Relaxed structures: R-3m KLaO2(10-14) on C2/m Zn2V2O7(021)

3 cells of KLaO2(10-14) on 2 of Zn2V2O7(021), with [20-2-1] along [11-2]; the film is strained by +4.4% and −4.9% in the plane and +0.2% along its normal. The learned potential PET-MAD placed the film on the substrate, for up to three pairs of terminations. DFT then relaxed up to 6 Å on each side of the interface, with the rest of the substrate held and the rest of the film rigid, and the same atoms of each slab alone.

The interface (21 K, 21 La, 126 O, 24 V and 24 Zn atoms), relaxed in r2SCAN+rVV10:
216
Lattice="4.4267 6.4144 0 -8.4696 6.4144 0 0 0 50.4" pbc="T T F"
O -3.42 5.713 6.654
O 3.028 5.713 6.654
O -5.553 4.731 8.048
O 0.895 4.731 8.048
V -3.593 5.232 8.138
V 2.855 5.232 8.138
O -6.79 7.348 8.099
O -0.342 7.348 8.099
O -3.49 3.383 8.416
O -5.511 9.797 8.416
Zn 1.151 2.752 8.463
Zn -0.87 9.166 8.463
O -1.8 5.158 8.698
O -3.821 11.573 8.698
V -6.717 5.83 8.8
V -0.268 5.83 8.8
Zn -2.253 2.13 9.014
Zn -4.274 8.544 9.014
O -4.038 6.627 9.165
O 2.41 6.627 9.165
O -0.398 2.641 9.619
O -2.419 9.055 9.619
O -6.402 5.936 10.5
O 0.046 5.936 10.5
O -2.477 2.116 11.074
O -4.498 8.53 11.074
Zn -4.509 6.421 11.18
Zn 1.939 6.421 11.18
V -0.273 2.527 11.365
V -2.294 8.942 11.365
O 1.443 2.941 11.542
O -0.578 9.356 11.542
O -3.202 4.928 11.559
O 3.246 4.928 11.559
O -0.305 0.972 11.936
O -2.327 7.386 11.936
V -3.368 3.301 12.012
V -5.389 9.715 12.012
Zn -7.597 5.775 12.078
Zn -1.149 5.775 12.078
O -0.956 3.747 12.403
O -2.978 10.161 12.403
O -5.629 6.456 12.867
O 0.819 6.456 12.867
O -3.224 3.057 13.68
O -5.246 9.471 13.68
O -1.354 5.757 14.152
O -3.375 12.172 14.152
Zn -1.203 3.712 14.463
V -5.504 6.202 14.543
V 0.944 6.202 14.543
Zn -3.224 10.127 14.463
O 0 2.147 14.716
O -2.022 8.562 14.716
O -3.825 6.567 14.864
O 2.623 6.567 14.864
O -5.629 4.573 15.011
O 0.819 4.573 15.011
V -0.125 0.518 15.184
V -2.147 6.932 15.184
Zn 2.022 3.008 15.265
Zn 0 9.422 15.265
O -6.297 7.377 15.575
O 0.151 7.377 15.575
O -2.405 3.663 16.047
O -4.426 10.078 16.047
O 0 0.264 16.861
O -2.022 6.679 16.861
O 1.871 2.965 17.333
O -0.151 9.379 17.333
Zn -6.448 7.334 17.643
Zn 0 7.334 17.643
V -2.28 3.409 17.723
V -4.301 9.824 17.723
O -5.246 5.769 17.896
O 1.202 5.769 17.896
O -0.601 3.775 18.044
O -2.623 10.189 18.044
O -4.426 8.194 18.192
O 2.022 8.194 18.192
V -5.371 4.14 18.365
V 1.077 4.14 18.365
Zn -3.224 6.63 18.445
Zn 3.224 6.63 18.445
O -3.073 4.585 18.755
O -5.095 10.999 18.755
O -7.65 7.285 19.227
O -1.202 7.285 19.227
O 1.202 3.886 20.041
O -0.819 10.3 20.041
O -3.673 6.587 20.494
O 3.108 6.58 20.546
Zn -5.214 10.94 20.791
Zn -3.396 4.566 20.865
V -0.988 6.871 20.853
V -7.675 7.027 20.881
O -4.009 9.351 20.946
O -1.413 5.228 21.095
O -2.471 2.786 21.166
O -3.185 11.817 21.322
O 0.664 6.877 21.409
O -6.076 7.614 21.381
Zn -0.085 3.839 21.541
V -4.351 7.803 21.503
V 2.243 7.671 21.701
Zn -1.969 10.222 21.657
O -1.764 8.057 21.81
O -0.091 1.845 21.852
O 2.329 4.409 22.526
O -4.601 4.569 22.51
O -4.142 7.665 23.224
O 2.454 7.598 23.437
O -0.162 3.995 23.501
O -2.556 9.908 23.524
O -2.349 5.626 23.71
Zn -2.137 7.949 23.763
Zn -0.107 1.601 23.873
V 1.921 4.096 24.112
V -3.879 4.8 24.066
O -7.561 6.268 24.302
Zn -5.752 7.259 24.422
O 1.55 2.383 24.543
V -0.72 5.367 24.554
O -0.59 7.2 24.659
V -3.278 10.972 24.682
O -3.562 3.36 24.812
O -4.983 10.493 24.943
O 1.216 5.432 24.956
O -4.807 5.771 25.149
Zn 1.287 7.783 25.143
O -1.231 4.793 25.951
O -2.534 10.549 26.037
O 2.213 7.775 26.765
K 2.368 4.525 27.571
K -0.57 6.818 27.743
La 0.119 1.39 27.803
La -2.723 3.629 27.752
K -3.351 8.722 27.801
La -5.662 5.494 27.866
O -6.022 7.96 27.966
O -0.545 9.659 28.013
O -3.626 12 28.041
O -3.229 5.908 28.1
O -0.27 3.717 28.162
O 0.169 1.545 30.199
O -2.599 3.654 30.188
O -5.462 5.831 30.276
La -5.881 8.227 30.441
La -0.221 3.962 30.468
La -3.069 6.069 30.476
K 1.995 7.133 30.518
K -0.819 9.294 30.543
K -3.672 11.445 30.545
O 2.173 4.211 30.683
O -0.651 6.373 30.664
O -3.517 8.457 30.663
O -0.109 4.14 32.936
O -2.932 6.278 32.936
O -5.755 8.416 32.936
K 0.065 1.194 33.124
K -2.758 3.332 33.124
La 2.276 4.404 33.125
K -5.581 5.47 33.124
La -0.548 6.542 33.125
La -3.371 8.68 33.125
O 1.84 6.805 33.312
O -0.983 8.943 33.312
O -3.806 11.081 33.312
O 2.381 4.633 35.577
O -0.442 6.771 35.577
O -3.265 8.909 35.577
K -0.268 3.825 35.765
K -3.091 5.964 35.765
La 1.942 7.035 35.766
K -5.914 8.102 35.765
La -0.881 9.173 35.766
La -3.704 11.311 35.766
O -0.097 0.884 35.952
O -2.92 3.022 35.952
O -5.743 5.16 35.952
O 2.048 7.265 38.217
O -0.775 9.403 38.217
O -3.599 11.541 38.217
La 0.005 1.114 38.406
La -2.818 3.252 38.406
K 2.222 4.319 38.405
La -5.641 5.39 38.406
K -0.601 6.457 38.405
K -3.424 8.595 38.405
O -0.43 3.516 38.593
O -3.253 5.654 38.593
O -6.076 7.792 38.593
O 0.126 1.295 40.846
O -2.698 3.433 40.846
O -5.521 5.571 40.846
K 1.914 6.919 41.012
K -0.909 9.057 41.012
K -3.732 11.196 41.012
La -0.313 3.686 41.072
La -3.136 5.824 41.072
La -5.96 7.962 41.072
O 2.094 3.962 41.257
O -0.73 6.1 41.257
O -3.553 8.238 41.257
O -0.172 3.909 43.436
O -2.995 6.047 43.436
O -5.818 8.185 43.436
La 2.262 4.209 43.617
La -0.561 6.347 43.617
La -3.385 8.485 43.617
O 1.755 6.492 43.667
O -1.068 8.631 43.667
O -3.891 10.769 43.667
K -0.061 0.936 43.755
K -2.885 3.074 43.755
K -5.708 5.212 43.755

The strained slab of R-3m KLaO2(10-14) alone (21 K, 21 La and 42 O atoms), relaxed in r2SCAN+rVV10:
84
Lattice="4.4267 6.4144 0 -8.4696 6.4144 0 0 0 30.24" pbc="T T F"
K 2.28 4.525 7.165
K -0.543 6.666 7.167
O 2.081 7.508 7.221
K -3.365 8.794 7.162
O -0.742 9.644 7.221
O -3.566 11.784 7.221
La -0.02 1.25 7.282
La -2.843 3.389 7.281
La -5.668 5.524 7.283
O -0.423 3.677 7.436
O -3.247 5.815 7.436
O -6.07 7.952 7.436
O 0.138 1.486 9.622
O -2.686 3.623 9.622
O -5.51 5.761 9.623
La -0.274 3.914 9.825
La -3.097 6.052 9.826
La -5.92 8.19 9.825
K 1.925 7.102 9.888
K -0.899 9.238 9.887
K -3.722 11.377 9.887
O 2.107 4.159 10.028
O -0.716 6.297 10.028
O -3.539 8.434 10.028
O -0.159 4.089 12.303
O -2.982 6.228 12.303
O -5.805 8.366 12.303
K 0.015 1.144 12.491
K -2.808 3.282 12.491
La 2.225 4.353 12.492
K -5.631 5.42 12.491
La -0.598 6.492 12.492
La -3.421 8.63 12.492
O 1.79 6.755 12.679
O -1.033 8.893 12.679
O -3.857 11.031 12.679
O 2.331 4.583 14.944
O -0.492 6.721 14.944
O -3.316 8.859 14.944
K -0.318 3.775 15.132
K -3.141 5.913 15.132
La 1.892 6.985 15.133
K -5.965 8.052 15.132
La -0.931 9.123 15.133
La -3.754 11.261 15.133
O -0.147 0.834 15.319
O -2.97 2.972 15.319
O -5.793 5.11 15.319
O 1.998 7.214 17.584
O -0.826 9.352 17.584
O -3.649 11.491 17.584
La -0.045 1.064 17.773
La -2.868 3.202 17.773
K 2.172 4.269 17.772
La -5.691 5.34 17.773
K -0.651 6.407 17.772
K -3.475 8.545 17.772
O -0.48 3.465 17.96
O -3.303 5.604 17.96
O -6.127 7.742 17.96
O 0.075 1.245 20.213
O -2.748 3.383 20.213
O -5.571 5.521 20.213
La -0.363 3.635 20.439
La -3.187 5.774 20.439
K 1.864 6.869 20.379
La -6.01 7.912 20.439
K -0.959 9.007 20.379
K -3.782 11.146 20.379
O 2.043 3.912 20.624
O -0.78 6.05 20.624
O -3.603 8.188 20.624
O -0.222 3.858 22.803
O -3.045 5.997 22.803
O -5.868 8.135 22.803
La 2.212 4.159 22.984
La -0.611 6.297 22.984
O 1.705 6.442 23.034
La -3.435 8.435 22.984
O -1.118 8.58 23.034
O -3.941 10.719 23.034
K -0.111 0.885 23.122
K -2.935 3.024 23.122
K -5.758 5.162 23.122
